Relaxed structures: Sc(0001) on KBr(001) (rock salt structure)

The metal film is strained to fit the substrate, and the learned potential PET-MAD placed it. DFT then relaxed the substrate's upper half and the film's two nearest planes, with the rest of the film rigid.

The interface (21 Br, 21 K and 64 Sc atoms), relaxed in r2SCAN+rVV10:
106
Lattice="4.6221 4.6221 0 -18.4884 13.8663 0 0 0 28.7333" pbc="T T F"
Br -2.311 2.307 5.5
K -4.62 4.617 5.517
K 0.002 4.617 5.517
Br -6.933 6.929 5.5
Br -2.311 6.929 5.5
K -9.242 9.239 5.517
K -4.62 9.239 5.517
Br -11.555 11.551 5.5
Br -6.933 11.551 5.5
K -13.865 13.861 5.517
K -9.242 13.861 5.517
Br -16.177 16.173 5.5
Br -11.555 16.173 5.5
K -13.865 18.483 5.517
Br 0 0 8.8
K -2.311 2.311 8.8
K 2.311 2.311 8.8
Br -4.622 4.622 8.8
Br 0 4.622 8.8
K -6.933 6.933 8.8
K -2.311 6.933 8.8
Br -9.244 9.244 8.8
Br -4.622 9.244 8.8
K -11.555 11.555 8.8
K -6.933 11.555 8.8
Br -13.866 13.866 8.8
Br -9.244 13.866 8.8
K -11.555 16.177 8.8
Br -2.512 2.494 12.021
K -4.756 4.729 12.031
Br -7.021 7.008 12.041
K -9.273 9.273 11.982
Br -11.534 11.52 12.03
K -13.802 13.79 12.026
K -0.19 0.166 12.071
K 0.085 4.519 12.079
K -4.684 9.293 12.144
K -9.307 13.916 12.146
Br -16.047 16.023 12.08
Br -7.003 11.625 12.701
Br -2.313 6.9 13.063
Br -11.745 16.353 13.081
Sc -11.401 11.365 15.144
Sc -7.29 7.253 15.174
Sc -15.484 15.443 15.246
Sc -3.237 3.198 15.341
Sc -10.535 8.166 15.401
Sc -8.215 10.485 15.428
Sc -4.152 6.451 15.473
Sc -1.871 8.735 15.471
Sc -14.573 12.23 15.47
Sc -12.27 14.535 15.481
Sc -0.103 2.407 15.606
Sc 2.174 4.686 15.608
Sc -1.007 5.591 15.563
Sc -13.145 17.726 15.594
Sc -5.044 9.63 15.78
Sc -9.119 13.703 15.787
Sc -8.661 8.615 17.938
Sc 1.727 2.854 18.022
Sc -1.471 3.74 18.025
Sc -4.625 4.583 17.989
Sc 0.842 6.053 18.026
Sc -2.353 6.934 18.005
Sc -5.526 7.747 18.038
Sc -11.829 9.538 18.005
Sc -3.164 10.107 18.041
Sc -6.418 10.997 18.034
Sc -9.579 11.791 18.011
Sc -12.705 12.664 17.968
Sc -15.9 13.579 17.964
Sc -13.621 15.859 17.969
Sc -0.599 0.557 18.128
Sc -10.458 15.041 18.09
Sc -0.131 2.398 20.653
Sc -3.308 3.265 20.653
Sc 2.181 4.709 20.653
Sc -0.997 5.576 20.653
Sc -4.175 6.443 20.653
Sc -7.352 7.309 20.653
Sc -10.53 8.176 20.653
Sc -1.864 8.754 20.653
Sc -5.042 9.62 20.653
Sc -8.219 10.487 20.653
Sc -11.397 11.354 20.653
Sc -14.575 12.22 20.653
Sc -9.086 13.665 20.653
Sc -12.264 14.531 20.653
Sc -15.441 15.398 20.653
Sc -13.13 17.709 20.653
Sc -0.612 0.569 23.245
Sc 1.699 2.88 23.245
Sc -1.479 3.747 23.245
Sc -4.656 4.613 23.245
Sc 0.832 6.058 23.245
Sc -2.345 6.924 23.245
Sc -5.523 7.791 23.245
Sc -8.701 8.658 23.245
Sc -11.878 9.524 23.245
Sc -3.212 10.102 23.245
Sc -6.39 10.968 23.245
Sc -9.567 11.835 23.245
Sc -12.745 12.702 23.245
Sc -15.923 13.568 23.245
Sc -10.434 15.013 23.245
Sc -13.612 15.88 23.245

The strained film alone (64 Sc atoms), relaxed in r2SCAN+rVV10:
64
Lattice="4.6221 4.6221 0 -18.4884 13.8663 0 0 0 28.7333" pbc="T T F"
Sc -3.304 3.26 15.441
Sc -7.346 7.304 15.406
Sc -10.535 8.175 15.446
Sc -11.383 11.343 15.405
Sc -15.436 15.392 15.427
Sc -0.134 2.393 15.467
Sc 2.186 4.716 15.468
Sc -0.993 5.574 15.459
Sc -4.177 6.438 15.454
Sc -1.86 8.758 15.454
Sc -8.217 10.489 15.453
Sc -14.585 12.222 15.453
Sc -12.261 14.543 15.458
Sc -13.14 17.719 15.49
Sc -5.045 9.63 15.581
Sc -9.091 13.68 15.582
Sc -0.602 0.558 18.026
Sc 1.715 2.865 17.993
Sc -1.466 3.735 18.003
Sc -4.639 4.596 18.006
Sc 0.844 6.045 18.005
Sc -2.331 6.91 18.004
Sc -5.512 7.774 18.011
Sc -8.681 8.636 17.975
Sc -11.859 9.515 18.012
Sc -3.194 10.091 18.013
Sc -6.384 10.963 18.033
Sc -9.559 11.818 18.009
Sc -12.728 12.684 17.971
Sc -15.908 13.559 18.007
Sc -10.429 15.009 18.039
Sc -13.602 15.865 18.009
Sc -0.131 2.398 20.653
Sc -3.308 3.265 20.653
Sc 2.181 4.709 20.653
Sc -0.997 5.576 20.653
Sc -4.175 6.443 20.653
Sc -7.352 7.309 20.653
Sc -10.53 8.176 20.653
Sc -1.864 8.754 20.653
Sc -5.042 9.62 20.653
Sc -8.219 10.487 20.653
Sc -11.397 11.354 20.653
Sc -14.575 12.22 20.653
Sc -9.086 13.665 20.653
Sc -12.264 14.531 20.653
Sc -15.441 15.398 20.653
Sc -13.13 17.709 20.653
Sc -0.612 0.569 23.245
Sc 1.699 2.88 23.245
Sc -1.479 3.747 23.245
Sc -4.656 4.613 23.245
Sc 0.832 6.058 23.245
Sc -2.345 6.924 23.245
Sc -5.523 7.791 23.245
Sc -8.701 8.658 23.245
Sc -11.878 9.524 23.245
Sc -3.212 10.102 23.245
Sc -6.39 10.968 23.245
Sc -9.567 11.835 23.245
Sc -12.745 12.702 23.245
Sc -15.923 13.568 23.245
Sc -10.434 15.013 23.245
Sc -13.612 15.88 23.245

The substrate's slab alone (21 Br and 21 K atoms), relaxed in r2SCAN+rVV10:
42
Lattice="4.6221 4.6221 0 -18.4884 13.8663 0 0 0 28.7333" pbc="T T F"
Br -2.311 2.307 5.5
K -4.62 4.617 5.517
K 0.002 4.617 5.517
Br -6.933 6.929 5.5
Br -2.311 6.929 5.5
K -9.242 9.239 5.517
K -4.62 9.239 5.517
Br -11.555 11.551 5.5
Br -6.933 11.551 5.5
K -13.865 13.861 5.517
K -9.242 13.861 5.517
Br -16.177 16.173 5.5
Br -11.555 16.173 5.5
K -13.865 18.483 5.517
Br 0 0 8.8
K -2.311 2.311 8.8
K 2.311 2.311 8.8
Br -4.622 4.622 8.8
Br 0 4.622 8.8
K -6.933 6.933 8.8
K -2.311 6.933 8.8
Br -9.244 9.244 8.8
Br -4.622 9.244 8.8
K -11.555 11.555 8.8
K -6.933 11.555 8.8
Br -13.866 13.866 8.8
Br -9.244 13.866 8.8
K -11.555 16.177 8.8
K 0.001 0.001 12.086
Br -2.316 2.309 12.097
Br 2.306 2.309 12.097
K -4.621 4.623 12.086
K 0.001 4.623 12.086
Br -6.938 6.932 12.097
Br -2.316 6.932 12.097
K -9.243 9.245 12.086
K -4.621 9.245 12.086
Br -11.56 11.554 12.097
Br -6.938 11.554 12.097
K -13.865 13.867 12.086
K -9.243 13.867 12.086
Br -11.56 16.176 12.097

The strained film alone (64 Sc atoms), relaxed in r2SCAN+rVV10:
64
Lattice="4.6221 4.6221 0 -18.4884 13.8663 0 0 0 28.7333" pbc="T T F"
Sc -0.35 2.335 14.394
Sc -3.527 3.202 14.394
Sc 1.961 4.646 14.394
Sc -1.216 5.513 14.394
Sc -4.394 6.38 14.394
Sc -7.572 7.246 14.394
Sc -10.749 8.113 14.394
Sc -2.083 8.691 14.394
Sc -5.261 9.557 14.394
Sc -8.438 10.424 14.394
Sc -11.616 11.29 14.394
Sc -14.794 12.157 14.394
Sc -9.305 13.601 14.394
Sc -12.483 14.468 14.394
Sc -15.66 15.335 14.394
Sc -13.349 17.646 14.394
Sc 1.501 2.815 16.949
Sc -1.677 3.681 16.949
Sc -4.855 4.548 16.949
Sc 3.812 5.126 16.949
Sc 0.634 5.992 16.949
Sc -2.544 6.859 16.949
Sc -5.721 7.726 16.949
Sc -8.899 8.592 16.949
Sc -12.077 9.459 16.949
Sc -3.41 10.036 16.949
Sc -6.588 10.903 16.949
Sc -9.765 11.77 16.949
Sc -12.943 12.636 16.949
Sc -16.121 13.503 16.949
Sc -10.632 14.947 16.949
Sc -13.81 15.814 16.949
Sc -0.337 2.336 19.566
Sc -3.515 3.202 19.566
Sc 1.974 4.647 19.566
Sc -1.204 5.513 19.566
Sc -4.382 6.38 19.566
Sc -7.559 7.247 19.566
Sc -10.737 8.113 19.566
Sc -2.071 8.691 19.566
Sc -5.248 9.558 19.566
Sc -8.426 10.424 19.566
Sc -11.604 11.291 19.566
Sc -14.781 12.158 19.566
Sc -9.293 13.602 19.566
Sc -12.47 14.469 19.566
Sc -15.648 15.335 19.566
Sc -13.337 17.646 19.566
Sc 1.492 2.817 22.158
Sc -1.685 3.684 22.158
Sc -4.863 4.551 22.158
Sc 3.803 5.128 22.158
Sc 0.626 5.995 22.158
Sc -2.552 6.862 22.158
Sc -5.73 7.728 22.158
Sc -8.907 8.595 22.158
Sc -12.085 9.461 22.158
Sc -3.419 10.039 22.158
Sc -6.596 10.906 22.158
Sc -9.774 11.773 22.158
Sc -12.952 12.639 22.158
Sc -16.13 13.506 22.158
Sc -10.641 14.95 22.158
Sc -13.818 15.817 22.158
